Relaxed structures from a DFT study of CH4 adsorbed on Cu(111)

They can include metastable forms and reference structures, such as a clean host or a free molecule. Learned potentials proposed many of the starting structures, and made any amorphous part.

A slab (CCu64H4), relaxed in rev-vdW-DF2 with the first 32 atoms held:
69
Lattice="10.2041 0 0 -5.102 8.837 0 0 0 25" pbc="T T F"
Cu 1.276 0.736 6
Cu 3.826 0.736 6
Cu 6.378 0.736 6
Cu 8.929 0.736 6
Cu 0 2.946 6
Cu 2.551 2.946 6
Cu 5.102 2.946 6
Cu 7.653 2.946 6
Cu -1.276 5.155 6
Cu 1.275 5.155 6
Cu 3.826 5.155 6
Cu 6.378 5.155 6
Cu -2.551 7.364 6
Cu 0 7.364 6
Cu 2.551 7.364 6
Cu 5.102 7.364 6
Cu 0 0 8.083
Cu 2.551 0 8.083
Cu 5.102 0 8.083
Cu 7.653 0 8.083
Cu -1.276 2.209 8.083
Cu 1.275 2.209 8.083
Cu 3.826 2.209 8.083
Cu 6.378 2.209 8.083
Cu -2.551 4.418 8.083
Cu 0 4.418 8.083
Cu 2.551 4.418 8.083
Cu 5.102 4.418 8.083
Cu -3.827 6.628 8.083
Cu -1.276 6.628 8.083
Cu 1.276 6.628 8.083
Cu 3.826 6.628 8.083
Cu -0.034 1.492 10.149
Cu 2.518 1.492 10.149
Cu 5.07 1.492 10.149
Cu 7.62 1.492 10.149
Cu -1.309 3.702 10.149
Cu 1.242 3.702 10.149
Cu 3.794 3.702 10.149
Cu 6.345 3.702 10.149
Cu -2.584 5.91 10.149
Cu -0.033 5.91 10.149
Cu 2.518 5.911 10.15
Cu 5.069 5.911 10.15
Cu -3.86 8.119 10.149
Cu -1.308 8.119 10.149
Cu 1.243 8.12 10.149
Cu 3.793 8.12 10.15
Cu 1.234 0.759 12.205
Cu 3.789 0.759 12.205
Cu 6.338 0.76 12.21
Cu 8.889 0.76 12.21
Cu -0.04 2.969 12.209
Cu 2.511 2.971 12.205
Cu 5.063 2.969 12.208
Cu 7.613 2.969 12.21
Cu -1.315 5.178 12.21
Cu 1.236 5.178 12.21
Cu 3.787 5.179 12.21
Cu 6.338 5.178 12.21
Cu -2.591 7.387 12.208
Cu -0.039 7.387 12.21
Cu 2.511 7.388 12.21
Cu 5.062 7.388 12.21
H 3.613 0.95 15.296
H 2.669 2.472 15.342
H 1.824 0.892 15.36
C 2.715 1.435 15.7
H 2.755 1.425 16.796

A slab (CCu64H4), relaxed in rev-vdW-DF2 with the first 32 atoms held:
69
Lattice="10.2041 0 0 -5.102 8.837 0 0 0 25" pbc="T T F"
Cu 1.276 0.736 6
Cu 3.826 0.736 6
Cu 6.378 0.736 6
Cu 8.929 0.736 6
Cu 0 2.946 6
Cu 2.551 2.946 6
Cu 5.102 2.946 6
Cu 7.653 2.946 6
Cu -1.276 5.155 6
Cu 1.275 5.155 6
Cu 3.826 5.155 6
Cu 6.378 5.155 6
Cu -2.551 7.364 6
Cu 0 7.364 6
Cu 2.551 7.364 6
Cu 5.102 7.364 6
Cu 0 0 8.083
Cu 2.551 0 8.083
Cu 5.102 0 8.083
Cu 7.653 0 8.083
Cu -1.276 2.209 8.083
Cu 1.275 2.209 8.083
Cu 3.826 2.209 8.083
Cu 6.378 2.209 8.083
Cu -2.551 4.418 8.083
Cu 0 4.418 8.083
Cu 2.551 4.418 8.083
Cu 5.102 4.418 8.083
Cu -3.827 6.628 8.083
Cu -1.276 6.628 8.083
Cu 1.276 6.628 8.083
Cu 3.826 6.628 8.083
Cu -0.033 1.491 10.149
Cu 2.518 1.492 10.149
Cu 5.069 1.492 10.15
Cu 7.62 1.492 10.15
Cu -1.309 3.7 10.149
Cu 1.243 3.7 10.149
Cu 3.793 3.701 10.15
Cu 6.344 3.701 10.15
Cu -2.584 5.91 10.149
Cu -0.033 5.91 10.149
Cu 2.519 5.91 10.149
Cu 5.069 5.91 10.149
Cu -3.861 8.12 10.149
Cu -1.309 8.12 10.149
Cu 1.243 8.12 10.149
Cu 3.794 8.12 10.149
Cu 1.236 0.759 12.21
Cu 3.786 0.76 12.209
Cu 6.338 0.759 12.21
Cu 8.889 0.759 12.21
Cu -0.04 2.968 12.209
Cu 2.511 2.968 12.21
Cu 5.062 2.969 12.21
Cu 7.613 2.968 12.21
Cu -1.316 5.176 12.205
Cu 1.237 5.177 12.207
Cu 3.787 5.178 12.21
Cu 6.337 5.178 12.209
Cu -2.592 7.388 12.206
Cu -0.039 7.388 12.205
Cu 2.511 7.387 12.209
Cu 5.062 7.387 12.21
H -0.904 5.287 15.293
H -0.188 6.929 15.325
H -1.966 6.726 15.396
C -1.003 6.3 15.705
H -0.954 6.257 16.8

A slab (CCu64H4), relaxed in rev-vdW-DF2 with the first 32 atoms held:
69
Lattice="10.2041 0 0 -5.102 8.837 0 0 0 25" pbc="T T F"
Cu 1.276 0.736 6
Cu 3.826 0.736 6
Cu 6.378 0.736 6
Cu 8.929 0.736 6
Cu 0 2.946 6
Cu 2.551 2.946 6
Cu 5.102 2.946 6
Cu 7.653 2.946 6
Cu -1.276 5.155 6
Cu 1.275 5.155 6
Cu 3.826 5.155 6
Cu 6.378 5.155 6
Cu -2.551 7.364 6
Cu 0 7.364 6
Cu 2.551 7.364 6
Cu 5.102 7.364 6
Cu 0 0 8.083
Cu 2.551 0 8.083
Cu 5.102 0 8.083
Cu 7.653 0 8.083
Cu -1.276 2.209 8.083
Cu 1.275 2.209 8.083
Cu 3.826 2.209 8.083
Cu 6.378 2.209 8.083
Cu -2.551 4.418 8.083
Cu 0 4.418 8.083
Cu 2.551 4.418 8.083
Cu 5.102 4.418 8.083
Cu -3.827 6.628 8.083
Cu -1.276 6.628 8.083
Cu 1.276 6.628 8.083
Cu 3.826 6.628 8.083
Cu -0.033 1.492 10.15
Cu 2.518 1.491 10.149
Cu 5.069 1.491 10.149
Cu 7.62 1.492 10.15
Cu -1.309 3.701 10.149
Cu 1.242 3.702 10.149
Cu 3.793 3.701 10.149
Cu 6.345 3.702 10.149
Cu -2.584 5.911 10.149
Cu -0.034 5.911 10.149
Cu 2.517 5.911 10.149
Cu 5.069 5.911 10.149
Cu -3.86 8.12 10.15
Cu -1.309 8.119 10.149
Cu 1.242 8.12 10.149
Cu 3.793 8.12 10.15
Cu 1.235 0.76 12.21
Cu 3.787 0.759 12.209
Cu 6.338 0.76 12.21
Cu 8.888 0.76 12.21
Cu -0.041 2.969 12.21
Cu 2.509 2.968 12.205
Cu 5.063 2.968 12.205
Cu 7.613 2.969 12.21
Cu -1.316 5.178 12.21
Cu 1.235 5.179 12.208
Cu 3.786 5.18 12.205
Cu 6.338 5.178 12.208
Cu -2.591 7.387 12.21
Cu -0.04 7.388 12.21
Cu 2.511 7.388 12.21
Cu 5.062 7.388 12.21
H 2.89 3.165 15.332
H 3.504 4.848 15.303
H 4.654 3.476 15.358
C 3.676 3.838 15.699
H 3.655 3.865 16.795

A slab (CCu64H4), relaxed in rev-vdW-DF2 with the first 32 atoms held:
69
Lattice="10.2041 0 0 -5.102 8.837 0 0 0 25" pbc="T T F"
Cu 1.276 0.736 6
Cu 3.826 0.736 6
Cu 6.378 0.736 6
Cu 8.929 0.736 6
Cu 0 2.946 6
Cu 2.551 2.946 6
Cu 5.102 2.946 6
Cu 7.653 2.946 6
Cu -1.276 5.155 6
Cu 1.275 5.155 6
Cu 3.826 5.155 6
Cu 6.378 5.155 6
Cu -2.551 7.364 6
Cu 0 7.364 6
Cu 2.551 7.364 6
Cu 5.102 7.364 6
Cu 0 0 8.083
Cu 2.551 0 8.083
Cu 5.102 0 8.083
Cu 7.653 0 8.083
Cu -1.276 2.209 8.083
Cu 1.275 2.209 8.083
Cu 3.826 2.209 8.083
Cu 6.378 2.209 8.083
Cu -2.551 4.418 8.083
Cu 0 4.418 8.083
Cu 2.551 4.418 8.083
Cu 5.102 4.418 8.083
Cu -3.827 6.628 8.083
Cu -1.276 6.628 8.083
Cu 1.276 6.628 8.083
Cu 3.826 6.628 8.083
Cu -0.032 1.492 10.149
Cu 2.518 1.492 10.149
Cu 5.068 1.493 10.149
Cu 7.62 1.492 10.149
Cu -1.309 3.702 10.149
Cu 1.242 3.701 10.149
Cu 3.793 3.701 10.149
Cu 6.344 3.702 10.149
Cu -2.584 5.91 10.15
Cu -0.033 5.91 10.149
Cu 2.518 5.909 10.149
Cu 5.069 5.91 10.149
Cu -3.86 8.12 10.149
Cu -1.309 8.12 10.149
Cu 1.242 8.12 10.149
Cu 3.794 8.12 10.149
Cu 1.236 0.759 12.21
Cu 3.786 0.759 12.209
Cu 6.336 0.761 12.205
Cu 8.89 0.76 12.206
Cu -0.04 2.969 12.21
Cu 2.511 2.969 12.21
Cu 5.062 2.969 12.21
Cu 7.613 2.97 12.208
Cu -1.316 5.178 12.21
Cu 1.235 5.178 12.209
Cu 3.786 5.178 12.21
Cu 6.337 5.178 12.21
Cu -2.591 7.388 12.21
Cu -0.041 7.387 12.207
Cu 2.511 7.386 12.205
Cu 5.062 7.387 12.209
H 7.512 0.812 15.337
H 2.844 7.912 15.346
H 1.122 8.405 15.347
C 2.126 8.657 15.711
H 2.128 8.663 16.808

A slab (CCu64H4), relaxed in rev-vdW-DF2 with the first 32 atoms held:
69
Lattice="10.2041 0 0 -5.102 8.837 0 0 0 25" pbc="T T F"
Cu 1.276 0.736 6
Cu 3.826 0.736 6
Cu 6.378 0.736 6
Cu 8.929 0.736 6
Cu 0 2.946 6
Cu 2.551 2.946 6
Cu 5.102 2.946 6
Cu 7.653 2.946 6
Cu -1.276 5.155 6
Cu 1.275 5.155 6
Cu 3.826 5.155 6
Cu 6.378 5.155 6
Cu -2.551 7.364 6
Cu 0 7.364 6
Cu 2.551 7.364 6
Cu 5.102 7.364 6
Cu 0 0 8.083
Cu 2.551 0 8.083
Cu 5.102 0 8.083
Cu 7.653 0 8.083
Cu -1.276 2.209 8.083
Cu 1.275 2.209 8.083
Cu 3.826 2.209 8.083
Cu 6.378 2.209 8.083
Cu -2.551 4.418 8.083
Cu 0 4.418 8.083
Cu 2.551 4.418 8.083
Cu 5.102 4.418 8.083
Cu -3.827 6.628 8.083
Cu -1.276 6.628 8.083
Cu 1.276 6.628 8.083
Cu 3.826 6.628 8.083
Cu -0.033 1.491 10.149
Cu 2.518 1.491 10.149
Cu 5.069 1.492 10.149
Cu 7.62 1.492 10.15
Cu -1.309 3.701 10.149
Cu 1.242 3.701 10.149
Cu 3.794 3.701 10.149
Cu 6.345 3.701 10.149
Cu -2.585 5.911 10.149
Cu -0.034 5.911 10.149
Cu 2.518 5.911 10.149
Cu 5.07 5.911 10.149
Cu -3.86 8.119 10.149
Cu -1.309 8.12 10.149
Cu 1.242 8.12 10.15
Cu 3.793 8.12 10.15
Cu 1.236 0.759 12.208
Cu 3.787 0.759 12.21
Cu 6.338 0.759 12.21
Cu 8.889 0.759 12.21
Cu -0.042 2.968 12.205
Cu 2.513 2.968 12.205
Cu 5.062 2.969 12.21
Cu 7.613 2.969 12.21
Cu -1.316 5.178 12.208
Cu 1.236 5.18 12.205
Cu 3.787 5.178 12.208
Cu 6.338 5.178 12.21
Cu -2.591 7.387 12.21
Cu -0.04 7.388 12.21
Cu 2.511 7.387 12.21
Cu 5.062 7.387 12.21
H 0.388 3.117 15.329
H 2.17 3.302 15.337
H 1.119 4.753 15.324
C 1.224 3.725 15.698
H 1.218 3.731 16.794
